Relaxed point defects in Ca2SiO4 (Pnma)

Each is one defect in a periodic cell, named by the atoms that it adds and removes. Nearby atoms may have rearranged, and its site needn't be the most stable one. Unless it was free, the lattice is the bulk crystal's, which may come from another functional.

One interstitial H atom (Ca32HO64Si16, charge +1), loosely relaxed in r2SCAN:
113
Lattice="0 -6.7483 -10.151 0 6.7483 -10.151 11.2065 -6.7483 0" pbc="T T T"
O 1.794 -0.449 -18.845
Si 1.052 -1.746 -18.151
Ca 5.609 -3.372 -17.775
Si 10.146 -5.064 -17.409
O 9.401 -6.375 -16.756
O 9.413 -3.745 -16.754
O 0.464 1.684 -16.754
O 1.04 -1.691 -16.526
O 6.671 -1.695 -16.502
O 6.042 -5.056 -16.256
O 3.788 -3.74 -16.263
O 3.772 0.384 -16.264
Si 4.526 -5.052 -15.595
Ca 3.146 -1.702 -15.279
Ca 11.198 -6.753 -15.221
Ca 8.067 -5.054 -15.192
Si 6.691 -1.687 -14.875
O 7.436 -7.117 -14.22
O 7.421 -2.999 -14.201
O 5.168 -1.678 -14.222
O 4.554 -5.051 -13.969
O 10.167 -5.063 -13.963
O 10.776 -8.443 -13.703
O 1.823 -3.013 -13.727
O 1.83 -0.388 -13.708
Si 1.09 -1.703 -13.054
Ca 2.449 1.701 -12.75
Ca 8.734 -8.435 -12.662
Ca 5.621 -6.73 -12.692
Ca 2.454 -5.065 -12.738
Ca 5.593 -3.364 -12.694
Ca 5.609 0.042 -12.749
Ca 8.731 -1.697 -12.644
Si 10.118 -5.074 -12.338
O 9.383 -10.488 -11.651
O 9.385 -6.392 -11.677
O 0.414 -5.075 -11.675
O 9.38 -3.761 -11.679
O 0.431 1.664 -11.676
O 6.649 -8.427 -11.418
O 1.069 -1.722 -11.418
O 6.612 -1.653 -11.432
O 1.032 5.036 -11.427
O 3.773 -6.374 -11.185
O 6.024 -5.044 -11.169
O 3.796 0.389 -11.215
O 6.044 1.701 -11.204
O 3.784 3.007 -11.196
O 3.752 -3.741 -11.147
Si 4.505 -5.063 -10.513
Si 4.53 1.7 -10.536
Ca 3.201 -1.614 -10.269
Ca 11.153 -10.143 -10.211
Ca 3.147 -8.456 -10.222
Ca 11.196 -6.766 -10.181
Ca 11.195 -3.402 -10.168
Ca 11.161 -0.045 -10.183
Ca 8.067 -5.061 -10.126
Ca 8.048 1.684 -10.108
Si 6.694 -8.431 -9.793
Si 6.68 -1.665 -9.808
O 7.422 -2.987 -9.166
O 7.438 -9.746 -9.135
O 5.175 -8.426 -9.13
O 7.443 -7.121 -9.131
O 5.162 -1.678 -9.134
O 7.416 -0.358 -9.135
O 10.203 -11.808 -8.886
O 4.534 -5.084 -8.885
O 10.169 -5.101 -8.883
O 4.568 1.687 -8.911
O 10.744 -1.725 -8.653
O 1.838 -0.338 -8.664
O 1.801 3.699 -8.655
O 10.886 -8.531 -8.63
O 2.093 -2.911 -8.33
Si 1.11 -1.563 -7.893
Ca 2.449 -5.334 -7.67
Ca 5.649 -3.376 -7.659
Ca 2.466 1.711 -7.652
Ca 8.761 -8.45 -7.576
Ca 5.649 -6.75 -7.61
H 2.756 -3.059 -7.584
Ca 8.734 -1.688 -7.579
Ca 5.602 0.004 -7.61
Si 10.126 -5.079 -7.257
O 9.39 -6.397 -6.599
O 9.372 -3.764 -6.613
O 0.434 1.677 -6.587
O 6.646 -1.691 -6.349
O 1.055 -1.588 -6.29
O 3.709 -3.718 -6.23
O 6.005 -5.018 -6.122
O 3.78 0.382 -6.101
Si 4.48 -5.009 -5.494
Ca 8.044 -5.049 -5.051
Ca 0.005 -3.374 -5.076
Ca 11.189 -3.373 -5.088
Ca 3.154 -1.627 -5.058
Ca 11.168 -6.715 -5.024
Si 6.691 -1.681 -4.723
O 7.426 -7.115 -4.074
O 7.424 -2.998 -4.061
O 5.175 -1.671 -4.058
O 4.501 -4.982 -3.872
O 10.124 -5.034 -3.8
O 10.757 -8.442 -3.561
O 1.818 -2.991 -3.575
O 1.804 -0.368 -3.541
Si 1.066 -1.693 -2.898
Ca 5.602 -3.356 -2.552
Si 10.097 -5.064 -2.179
O 9.356 -6.375 -1.526

One interstitial H atom (Ca32HO64Si16, charge -1), relaxed in r2SCAN:
113
Lattice="0 -6.7483 -10.151 0 6.7483 -10.151 11.2065 -6.7483 0" pbc="T T T"
O 1.829 -0.372 -18.799
Si 1.099 -1.69 -18.131
Ca 5.616 -3.372 -17.772
Si 10.123 -5.059 -17.406
O 9.375 -6.371 -16.752
O 9.375 -3.747 -16.752
O 0.432 1.689 -16.743
O 1.084 -1.693 -16.506
O 6.645 -1.677 -16.487
O 6.071 -5.059 -16.275
O 3.844 -3.726 -16.267
O 3.788 0.377 -16.26
Si 4.549 -5.059 -15.604
Ca 3.157 -1.675 -15.26
Ca 11.186 -6.77 -15.245
Ca 8.063 -5.058 -15.175
Ca 0.194 -3.489 -15.208
Si 6.688 -1.677 -14.861
O 7.427 -7.125 -14.208
O 7.427 -2.992 -14.208
O 5.172 -1.671 -14.198
O 4.621 -5.06 -13.981
O 10.163 -5.06 -13.955
O 10.796 -8.47 -13.733
O 1.765 -0.276 -13.721
O 1.949 -2.857 -13.617
Si 1.087 -1.611 -13.034
Ca 2.44 -5.06 -12.866
Ca 8.768 -8.448 -12.666
Ca 5.578 -6.757 -12.692
Ca 5.579 -3.363 -12.693
Ca 8.768 -1.671 -12.667
Ca 5.618 0.01 -12.69
Ca 2.448 1.689 -12.718
Si 10.122 -5.059 -12.329
O 9.373 -6.377 -11.687
O 0.434 -5.06 -11.686
O 9.373 -3.741 -11.687
O 9.381 -10.493 -11.647
O 0.419 1.688 -11.637
O 6.655 -8.439 -11.417
O 6.654 -1.682 -11.418
O 1.003 -1.607 -11.407
O 1.004 4.982 -11.406
O 3.766 -6.382 -11.177
O 6.009 -5.06 -11.199
O 3.767 -3.738 -11.179
O 3.798 0.374 -11.181
O 6.051 1.689 -11.172
O 3.798 3.004 -11.182
Si 4.491 -5.06 -10.531
Si 4.529 1.689 -10.516
Ca 3.138 -8.441 -10.215
Ca 8.018 -5.059 -10.156
Ca 0.017 -3.367 -10.17
Ca 3.137 -1.679 -10.216
Ca 11.165 -6.725 -10.112
Ca 11.165 -3.397 -10.11
Ca 8.073 1.689 -10.094
Si 6.689 -8.435 -9.792
Si 6.688 -1.684 -9.793
O 7.433 -9.745 -9.13
O 5.168 -8.437 -9.137
O 7.421 -7.117 -9.136
O 7.419 -3.001 -9.135
O 5.168 -1.681 -9.137
O 7.433 -0.374 -9.132
O 10.176 -11.809 -8.882
O 4.552 -5.058 -8.901
O 9.996 -5.061 -8.923
O 4.564 1.69 -8.893
O 10.779 -8.441 -8.624
O 1.829 -2.999 -8.648
O 10.779 -1.679 -8.624
O 1.832 -0.37 -8.648
O 1.833 3.747 -8.648
Si 1.099 -1.681 -7.979
Ca 2.457 -5.059 -7.659
Ca 8.75 -8.418 -7.555
Ca 5.608 -6.745 -7.624
Ca 5.608 -3.373 -7.623
Ca 8.75 -1.701 -7.556
Ca 5.617 0.002 -7.622
Ca 2.455 1.687 -7.588
Si 10.022 -5.06 -7.292
O 0.359 1.689 -6.794
O 9.33 -6.376 -6.592
O 9.329 -3.744 -6.593
O 1.083 -1.678 -6.354
O 6.646 -1.693 -6.335
O 6.041 -5.059 -6.11
O 3.788 -3.747 -6.109
O 3.845 0.356 -6.116
Si 4.527 -5.059 -5.445
Ca 11.184 -10.098 -5.092
Ca 3.157 -1.696 -5.109
Ca 0.194 0.119 -5.055
Ca 8.08 -5.059 -5.028
Si 6.688 -1.693 -4.71
H 1.658 1.69 -4.738
O 7.422 -7.115 -4.044
O 7.423 -3.004 -4.043
O 5.173 -1.7 -4.047
O 4.566 -5.059 -3.82
O 10.109 -5.058 -3.791
O 10.796 -8.397 -3.581
O 1.765 -3.095 -3.569
O 1.949 -0.515 -3.466
Si 1.086 -1.76 -2.883
Ca 5.618 -3.381 -2.539
Si 10.112 -5.059 -2.173
O 9.381 -6.373 -1.496
Ca 0.018 -0.007 -0.02
